Relaxed structures from a DFT study of gaseous TaEtCl2; name: dichloro(ethyl)tantalum

They can include metastable forms and fragments. An ion may have rearranged or come apart. Learned potentials proposed many of the starting structures.

The neutral form of TaEtCl2 (2 C, 2 Cl, 5 H and 1 Ta atoms, triplet), relaxed in ωB97X-D3(BJ):
10
pbc="F F F"
Ta -1.33 1.228 0.129
C 0.838 -1.009 0.334
C 0.301 0.067 -0.619
H 1.238 -0.563 1.249
H 0.052 -1.711 0.629
H 1.642 -1.595 -0.123
H -0.102 -0.395 -1.535
H 1.111 0.729 -0.954
Cl -3.297 0.777 -0.958
Cl -0.453 2.473 1.848

The cation of TaEtCl2 (2 C, 2 Cl, 5 H and 1 Ta atoms, charge +1, doublet), relaxed in ωB97X-D3(BJ):
10
pbc="F F F"
Ta -1.092 0.704 0.466
C 0.713 -0.923 0.196
C 0.498 0.214 -0.784
H 1.646 -0.871 0.755
H -0.058 -0.934 1.074
H 0.552 -1.917 -0.218
H 0.213 -0.098 -1.789
H 1.303 0.947 -0.817
Cl -3.055 0.308 -0.484
Cl -0.722 2.572 1.601

The anion of TaEtCl2 (2 C, 2 Cl, 5 H and 1 Ta atoms, charge -1, doublet), relaxed in ωB97X-D3(BJ):
10
pbc="F F F"
Ta 1.114 0.583 1.389
C -1.077 -0.11 -0.824
C 0.372 -0.384 -0.403
H -1.771 -0.4 -0.03
H -1.239 0.955 -1.014
H -1.365 -0.656 -1.734
H 0.527 -1.462 -0.222
H 1.063 -0.116 -1.217
Cl -0.514 -0.508 2.74
Cl 2.89 2.098 1.316
